Relaxed point defects in CaNbO3 (Pnma)

Each is one defect in a periodic cell, named by the atoms that it adds and removes. Nearby atoms may have rearranged, and its site needn't be the most stable one. Unless it was free, the lattice is the bulk crystal's, which may come from another functional.

One interstitial C atom (CCa16Nb16O48), relaxed in r2SCAN with the lattice free:
81
Lattice="0.0196 0 -11.0193 -5.6404 -7.9014 -5.4995 0.0392 15.8028 -22.0385" pbc="T T T"
O -4.455 7.566 -34.693
O -5.38 5.921 -32.597
O -3.94 8.252 -31.931
Ca -0.225 13.823 -30.254
O -2.889 9.886 -29.839
O -4.422 4.247 -29.17
O -4.422 7.595 -29.17
O -1.609 12.228 -28.667
Ca -3.058 5.921 -27.574
Ca -2.509 9.858 -27.483
Nb 0.024 11.865 -27.534
O -5.483 5.921 -27.118
O -3.946 3.618 -26.429
O -3.946 8.225 -26.429
O -1.124 11.319 -25.913
O -2.702 5.921 -25.204
Ca -5.341 1.957 -24.782
Nb -2.814 3.943 -24.785
Nb -2.814 7.9 -24.785
Ca -0.002 13.823 -24.725
O -3.005 9.866 -24.3
O -4.556 -0.114 -23.666
O -4.474 4.277 -23.673
O -1.611 12.164 -23.177
O -1.663 7.575 -23.147
O -0.13 9.87 -22.518
Ca -3.044 5.921 -22.096
Nb 0.019 7.906 -22.047
Ca -2.544 9.89 -22.027
Nb 0.02 11.838 -22.045
O -5.451 -1.98 -21.653
O -3.97 0.358 -20.919
O -3.96 3.59 -20.912
O -1.125 8.224 -20.398
O -1.138 11.515 -20.414
O -2.698 5.921 -19.712
Ca -5.331 1.938 -19.326
Nb -2.776 3.938 -19.279
Nb -2.776 7.904 -19.279
Ca -0.131 5.921 -19.245
O -2.909 1.956 -18.82
O -4.488 -3.606 -18.192
O -4.488 -0.354 -18.192
O -1.671 4.275 -17.609
O -1.671 7.567 -17.609
O -0.176 9.89 -16.974
Ca -3.179 -1.98 -16.65
Ca -2.529 1.984 -16.464
Nb 0.013 3.92 -16.531
Nb 0.013 7.922 -16.531
O -5.555 -1.98 -16.12
O -3.962 -4.336 -15.484
O -3.962 0.375 -15.484
O -1.143 0.524 -14.894
O -1.137 3.661 -14.865
O -1.137 8.181 -14.865
C -3.317 -1.98 -13.875
Ca -5.361 -5.917 -13.763
Nb -2.795 -0.035 -13.824
Ca -0.276 5.921 -13.773
O -3.025 1.976 -13.281
O -4.576 -3.846 -12.647
O -1.631 -0.322 -12.158
O -1.682 4.267 -12.127
O -0.15 1.972 -11.499
Ca -3.046 -1.98 -11.176
Nb 0 0.004 -11.026
Ca -2.563 1.953 -11.007
Nb -0.001 3.936 -11.028
O -3.989 -4.319 -9.899
O -1.157 0.328 -9.394
O -1.144 3.618 -9.379
O -2.689 -1.98 -8.736
Ca -5.351 -5.898 -8.307
Nb -2.812 -3.946 -8.269
Nb -2.812 -0.014 -8.269
O -1.648 -0.386 -6.628
O -0.196 1.952 -5.955
Nb -0.015 -0.023 -5.495
O -2.103 -1.98 -3.632
Nb -2.814 -3.926 -2.804
